Relaxed structures: Fddd Ag2SeO4(011) on I4/mcm SrS2(112)

1 cell of Ag2SeO4(011) on 1 of SrS2(112), with [100] along [11-1]; the film is strained by +4.1% and −3.3% in the plane and −0.4% along its normal. The learned potential PET-MAD placed the film on the substrate, for up to three pairs of terminations. DFT then relaxed up to 6 Å on each side of the interface, with the rest of the substrate held and the rest of the film rigid, and the same atoms of each slab alone.

The interface (24 Ag, 48 O, 28 S, 12 Se and 14 Sr atoms), relaxed in r2SCAN+rVV10:
126
Lattice="5.7617 0 0 0 8.6307 0 0 0 56" pbc="T T F"
S 4.644 6.473 6.53
S 3.701 1.102 7.253
S 3.706 3.219 7.253
Sr 0.785 4.351 7.347
Sr 0.781 8.599 7.348
S 3.04 6.478 7.894
S 1.259 2.158 9.426
Sr 3.385 0.006 10.11
Sr 3.382 4.313 10.109
S 0.512 5.419 10.133
S 0.517 7.526 10.133
S 5.45 2.159 10.839
S 3.808 6.473 12.287
Sr 0.14 0 12.983
S 3.021 1.106 12.983
S 3.021 3.209 12.983
Sr 0.14 4.315 12.983
S 2.234 6.473 13.68
S 0.576 2.158 15.146
Sr 2.67 0 15.843
Sr 2.67 4.315 15.843
S 5.551 5.422 15.843
S 5.551 7.524 15.843
S 4.763 2.158 16.539
S 3.106 6.473 18.005
Sr 5.199 0 18.702
S 2.319 1.106 18.702
S 2.319 3.209 18.702
Sr 5.199 4.315 18.702
S 1.531 6.473 19.399
S 5.625 2.157 20.883
Sr 1.98 0.007 21.538
Sr 2.001 4.307 21.535
S 4.88 5.413 21.587
S 4.871 7.53 21.58
S 4.067 2.165 22.309
S 2.44 6.457 23.585
S 1.51 1.101 24.334
S 1.573 3.194 24.33
Sr 4.388 8.598 24.536
Sr 4.522 4.321 24.588
S 0.882 6.438 24.991
O 4.33 2.074 26.089
O 4.191 6.427 26.258
Ag 1.81 4.33 26.464
Ag 1.155 8.419 26.472
Se 4.837 2.33 27.645
O 5.583 3.812 27.649
Se 3.728 6.654 27.821
O 2.96 8.119 27.884
O 0.088 1.093 28.108
O 2.748 5.382 28.274
O 3.594 2.422 28.72
O 4.987 6.744 28.876
Ag 2.11 0.747 29.612
Ag 0.662 4.997 29.553
Ag 5.05 0.019 30.304
Ag 3.617 4.247 30.32
O 1.64 2.78 30.609
O 1.225 7.073 30.62
O 5.526 4.213 31.815
O 3.108 8.528 31.819
Se 0.708 2.858 31.975
Se 2.16 7.177 31.975
O 5.524 1.506 32.134
O 3.105 5.823 32.134
O 1.642 2.98 33.347
O 1.227 7.298 33.347
Ag 3.574 1.6 33.489
Ag 5.059 5.915 33.486
Ag 0.689 0.732 34.497
Ag 2.175 5.045 34.489
O 4.114 3.669 34.632
O 4.519 7.979 34.633
O 2.645 0.824 35.848
O 0.228 5.14 35.852
Se 5.041 3.789 36.008
Se 3.589 8.101 36.008
O 0.224 2.435 36.168
O 2.643 6.748 36.167
O 4.108 3.909 37.381
O 4.522 8.222 37.381
Ag 2.178 2.527 37.52
Ag 0.693 6.842 37.523
Ag 5.056 1.657 38.522
Ag 3.57 5.974 38.53
O 1.233 0.281 38.665
O 1.638 4.591 38.667
O 3.108 1.752 39.886
O 5.526 6.067 39.881
Se 2.16 0.401 40.041
Se 0.708 4.712 40.041
O 5.524 3.36 40.201
O 3.105 7.677 40.201
O 1.227 0.521 41.414
O 1.642 4.834 41.414
Ag 3.574 3.454 41.556
Ag 5.059 7.769 41.553
Ag 0.689 2.586 42.564
Ag 2.175 6.899 42.556
O 4.519 1.203 42.7
O 4.114 5.524 42.698
O 2.645 2.679 43.915
O 0.228 6.995 43.919
Se 3.589 1.324 44.075
Se 5.041 5.643 44.075
O 0.224 4.289 44.234
O 2.643 8.602 44.234
O 4.534 1.444 45.432
O 4.094 5.763 45.43
Ag 2.224 4.253 45.635
Ag 0.652 8.582 45.635
Ag 5.153 3.437 46.584
Ag 3.438 7.75 46.586
O 1.332 1.969 46.727
O 1.529 6.253 46.726
O 3.177 3.422 48.03
O 5.445 7.744 47.978
Se 0.664 6.419 48.139
Se 2.18 2.106 48.154
O 3.097 0.723 48.338
O 5.494 5.05 48.338
Ag 5.084 1.341 48.95
Ag 3.514 5.67 48.957
O 1.175 2.289 49.444
O 1.657 6.616 49.437

The strained slab of Fddd Ag2SeO4(011) alone (24 Ag, 48 O and 12 Se atoms), relaxed in r2SCAN+rVV10:
84
Lattice="5.7617 0 0 0 8.6307 0 0 0 35.84" pbc="T T F"
O 4.049 1.875 6.513
O 4.524 6.175 6.521
Ag 2.194 2.834 7.018
Ag 0.628 7.128 7.01
O 0.191 3.45 7.619
O 2.621 7.748 7.623
Se 5.048 2.064 7.803
Se 3.546 6.378 7.824
O 0.282 0.751 7.937
O 2.575 5.051 8.009
O 4.194 2.195 9.225
O 4.424 6.552 9.226
Ag 2.259 0.719 9.361
Ag 0.559 5.04 9.369
Ag 3.529 4.219 10.314
Ag 5.109 8.556 10.304
O 1.643 2.719 10.506
O 1.227 7.039 10.508
O 5.528 4.199 11.708
O 3.11 8.515 11.712
Se 0.71 2.845 11.868
Se 2.162 7.164 11.868
O 5.526 1.492 12.027
O 3.107 5.81 12.027
O 1.644 2.966 13.241
O 1.229 7.284 13.241
Ag 3.576 1.587 13.383
Ag 5.061 5.902 13.379
Ag 0.691 0.718 14.39
Ag 2.177 5.032 14.382
O 4.116 3.656 14.525
O 4.521 7.966 14.527
O 2.647 0.811 15.741
O 0.23 5.127 15.746
Se 5.043 3.776 15.901
Se 3.591 8.087 15.901
O 0.226 2.421 16.061
O 2.645 6.735 16.061
O 4.11 3.896 17.274
O 4.524 8.209 17.274
Ag 2.18 2.513 17.413
Ag 0.695 6.829 17.416
Ag 5.058 1.644 18.416
Ag 3.572 5.961 18.424
O 1.235 0.268 18.558
O 1.64 4.577 18.56
O 3.11 1.739 19.779
O 5.528 6.053 19.774
Se 2.162 0.387 19.935
Se 0.71 4.699 19.935
O 5.526 3.346 20.094
O 3.107 7.664 20.094
O 1.229 0.508 21.307
O 1.644 4.821 21.307
Ag 3.576 3.441 21.449
Ag 5.061 7.756 21.446
Ag 2.177 6.886 22.449
Ag 0.691 2.572 22.457
O 4.521 1.189 22.593
O 4.116 5.51 22.592
O 2.647 2.665 23.808
O 0.23 6.981 23.812
Se 3.591 1.311 23.968
Se 5.043 5.63 23.968
O 0.226 4.276 24.128
O 2.645 8.589 24.127
O 4.536 1.43 25.325
O 4.096 5.75 25.323
Ag 2.226 4.24 25.528
Ag 0.654 8.569 25.528
Ag 5.155 3.424 26.477
Ag 3.44 7.737 26.479
O 1.334 1.956 26.621
O 1.531 6.239 26.619
O 3.179 3.408 27.923
O 5.447 7.731 27.871
Se 2.182 2.092 28.047
Se 0.666 6.406 28.032
O 3.099 0.71 28.231
O 5.496 5.037 28.232
Ag 5.086 1.328 28.843
Ag 3.516 5.656 28.85
O 1.177 2.276 29.337
O 1.659 6.603 29.33
